Relaxed crystal structures

MnGa7Mo8O32 (Fmm2), relaxed in r2SCAN+U:
{"group": "Fmm2", "cell": {"a": 12.784, "b": 12.862, "c": 12.414}, "sites": [["Mn", "4a", 0, 0, 0], ["Ga", "4a", 0, 0, 0.4984], ["Ga", "8b", 0.25, 0.25, 0.2493], ["Ga", "8c", 0, 0.2495, 0.6253], ["Ga", "8d", 0.2499, 0, 0.8745], ["Mo", "4a", 0, 0, 0.2428], ["Mo", "4a", 0, 0, 0.7388], ["Mo", "8b", 0.25, 0.25, 0.4903], ["Mo", "8c", 0, 0.2495, 0.8656], ["Mo", "8d", 0.2486, 0, 0.1167], ["O", "8c", 0, 0.0969, 0.6224], ["O", "8c", 0, 0.0979, 0.1293], ["O", "8c", 0, 0.1022, 0.3803], ["O", "8c", 0, 0.1047, 0.8745], ["O", "8d", 0.1476, 0, 0.7547], ["O", "8d", 0.1486, 0, 0.2559], ["O", "8d", 0.1503, 0, 0.999], ["O", "8d", 0.1546, 0, 0.4988], ["O", "16e", 0.0975, 0.2494, 0.2484], ["O", "16e", 0.1025, 0.2493, 0.006], ["O", "16e", 0.2494, 0.153, 0.8739], ["O", "16e", 0.2498, 0.1468, 0.1302]]}

MnGa7Mo8O32 (Fmm2), relaxed in HSE06:
{"group": "Fmm2", "cell": {"a": 12.742, "b": 12.823, "c": 12.407}, "sites": [["Mn", "4a", 0, 0, 0], ["Ga", "4a", 0, 0, 0.4978], ["Ga", "8b", 0.25, 0.25, 0.2485], ["Ga", "8c", 0, 0.2492, 0.6243], ["Ga", "8d", 0.2498, 0, 0.8738], ["Mo", "4a", 0, 0, 0.2413], ["Mo", "4a", 0, 0, 0.7377], ["Mo", "8b", 0.25, 0.25, 0.4888], ["Mo", "8c", 0, 0.2496, 0.8637], ["Mo", "8d", 0.2483, 0, 0.1151], ["O", "8c", 0, 0.0963, 0.6231], ["O", "8c", 0, 0.0975, 0.1305], ["O", "8c", 0, 0.1034, 0.3814], ["O", "8c", 0, 0.1061, 0.8759], ["O", "8d", 0.1464, 0, 0.7556], ["O", "8d", 0.1475, 0, 0.2566], ["O", "8d", 0.1502, 0, 0], ["O", "8d", 0.1554, 0, 0.4994], ["O", "16e", 0.097, 0.2494, 0.2488], ["O", "16e", 0.1037, 0.2494, 0.0067], ["O", "16e", 0.2493, 0.1535, 0.8745], ["O", "16e", 0.2498, 0.1455, 0.131]]}

CoGa7Mo8O32 (Fmm2), relaxed in r2SCAN+U:
{"group": "Fmm2", "cell": {"a": 12.796, "b": 12.801, "c": 12.345}, "sites": [["Co", "4a", 0, 0, 0], ["Ga", "4a", 0, 0, 0.4982], ["Ga", "8b", 0.25, 0.25, 0.2489], ["Ga", "8c", 0, 0.249, 0.8738], ["Ga", "8d", 0.2494, 0, 0.6233], ["Mo", "4a", 0, 0, 0.2381], ["Mo", "4a", 0, 0, 0.7408], ["Mo", "8b", 0.25, 0.25, 0.4904], ["Mo", "8c", 0, 0.2475, 0.1146], ["Mo", "8d", 0.2488, 0, 0.8655], ["O", "8c", 0, 0.147, 0.255], ["O", "8c", 0, 0.147, 0.7553], ["O", "8c", 0, 0.1499, 0.9987], ["O", "8c", 0, 0.1545, 0.4978], ["O", "8d", 0.0952, 0, 0.1193], ["O", "8d", 0.0965, 0, 0.623], ["O", "8d", 0.1022, 0, 0.884], ["O", "8d", 0.1032, 0, 0.3797], ["O", "16e", 0.1473, 0.2495, 0.1302], ["O", "16e", 0.1528, 0.2493, 0.873], ["O", "16e", 0.2492, 0.1029, 0.5053], ["O", "16e", 0.2497, 0.0967, 0.2474]]}

NiGa7Mo8O32 (Fmm2), relaxed in r2SCAN+U:
{"group": "Fmm2", "cell": {"a": 12.823, "b": 12.929, "c": 12.317}, "sites": [["Ni", "4a", 0, 0, 0], ["Ga", "4a", 0, 0, 0.4972], ["Ga", "8b", 0.25, 0.25, 0.2511], ["Ga", "8c", 0, 0.2431, 0.6273], ["Ga", "8d", 0.2499, 0, 0.3768], ["Mo", "4a", 0, 0, 0.239], ["Mo", "4a", 0, 0, 0.7426], ["Mo", "8b", 0.25, 0.25, 0.4933], ["Mo", "8c", 0, 0.2479, 0.8684], ["Mo", "8d", 0.25, 0, 0.1173], ["O", "8c", 0, 0.095, 0.6238], ["O", "8c", 0, 0.1004, 0.1391], ["O", "8c", 0, 0.1008, 0.376], ["O", "8c", 0, 0.1054, 0.8792], ["O", "8d", 0.1464, 0, 0.7593], ["O", "8d", 0.1482, 0, 0.2561], ["O", "8d", 0.1522, 0, 0.4993], ["O", "8d", 0.154, 0, 0.0022], ["O", "16e", 0.0973, 0.2492, 0.7501], ["O", "16e", 0.1018, 0.2499, 0.0081], ["O", "16e", 0.2494, 0.1471, 0.6319], ["O", "16e", 0.25, 0.1533, 0.3763]]}

FeGa7Mo8O32 (Fmm2), relaxed in r2SCAN+U:
{"group": "Fmm2", "cell": {"a": 12.838, "b": 12.85, "c": 12.392}, "sites": [["Fe", "4a", 0, 0, 0], ["Ga", "4a", 0, 0, 0.4998], ["Ga", "8b", 0.25, 0.25, 0.2501], ["Ga", "8c", 0, 0.2494, 0.375], ["Ga", "8d", 0.2489, 0, 0.625], ["Mo", "4a", 0, 0, 0.259], ["Mo", "4a", 0, 0, 0.7582], ["Mo", "8b", 0.25, 0.25, 0.0089], ["Mo", "8c", 0, 0.2493, 0.6345], ["Mo", "8d", 0.2492, 0, 0.3836], ["O", "8c", 0, 0.0969, 0.3758], ["O", "8c", 0, 0.0977, 0.8741], ["O", "8c", 0, 0.1024, 0.6187], ["O", "8c", 0, 0.1046, 0.1211], ["O", "8d", 0.1468, 0, 0.2428], ["O", "8d", 0.1473, 0, 0.7439], ["O", "8d", 0.1523, 0, 0.5008], ["O", "8d", 0.1549, 0, 0.0001], ["O", "16e", 0.0971, 0.2494, 0.7512], ["O", "16e", 0.103, 0.2499, 0.9937], ["O", "16e", 0.2496, 0.1469, 0.3686], ["O", "16e", 0.25, 0.1531, 0.1258]]}

Ga7RhMo8O32 (Fmm2), relaxed in r2SCAN+U:
{"group": "Fmm2", "cell": {"a": 12.831, "b": 12.857, "c": 12.389}, "sites": [["Ga", "4a", 0, 0, 0], ["Ga", "8b", 0.25, 0.25, 0.2499], ["Ga", "8c", 0, 0.2489, 0.1243], ["Ga", "8d", 0.2485, 0, 0.8751], ["Rh", "4a", 0, 0, 0.5011], ["Mo", "4a", 0, 0, 0.2405], ["Mo", "4a", 0, 0, 0.7447], ["Mo", "8b", 0.25, 0.25, 0.4915], ["Mo", "8c", 0, 0.2499, 0.8656], ["Mo", "8d", 0.2497, 0, 0.1175], ["O", "8c", 0, 0.0967, 0.1241], ["O", "8c", 0, 0.0969, 0.6269], ["O", "8c", 0, 0.1019, 0.881], ["O", "8c", 0, 0.1048, 0.3804], ["O", "8d", 0.1463, 0, 0.2579], ["O", "8d", 0.1484, 0, 0.7554], ["O", "8d", 0.1528, 0, 0.9995], ["O", "8d", 0.1551, 0, 0.5001], ["O", "16e", 0.0969, 0.249, 0.7483], ["O", "16e", 0.1026, 0.2499, 0.5059], ["O", "16e", 0.2493, 0.1476, 0.1309], ["O", "16e", 0.2498, 0.1531, 0.3743]]}

Ga7AlMo8O32 (Fmm2), relaxed in r2SCAN+U:
{"group": "Fmm2", "cell": {"a": 12.786, "b": 12.804, "c": 12.354}, "sites": [["Ga", "4a", 0, 0, 0], ["Ga", "8b", 0.25, 0.25, 0.2493], ["Ga", "8c", 0, 0.2486, 0.6243], ["Ga", "8d", 0.2494, 0, 0.3745], ["Al", "4a", 0, 0, 0.4994], ["Mo", "4a", 0, 0, 0.2608], ["Mo", "4a", 0, 0, 0.7579], ["Mo", "8b", 0.25, 0.25, 0.0082], ["Mo", "8c", 0, 0.2484, 0.3842], ["Mo", "8d", 0.2491, 0, 0.6328], ["O", "8c", 0, 0.1464, 0.2431], ["O", "8c", 0, 0.1471, 0.7434], ["O", "8c", 0, 0.1495, 0.5002], ["O", "8c", 0, 0.1541, 0.0007], ["O", "8d", 0.0954, 0, 0.38], ["O", "8d", 0.0968, 0, 0.8753], ["O", "8d", 0.1015, 0, 0.6134], ["O", "8d", 0.1036, 0, 0.1183], ["O", "16e", 0.1471, 0.2494, 0.368], ["O", "16e", 0.1528, 0.2495, 0.6254], ["O", "16e", 0.2492, 0.1031, 0.9928], ["O", "16e", 0.2496, 0.0968, 0.7503]]}
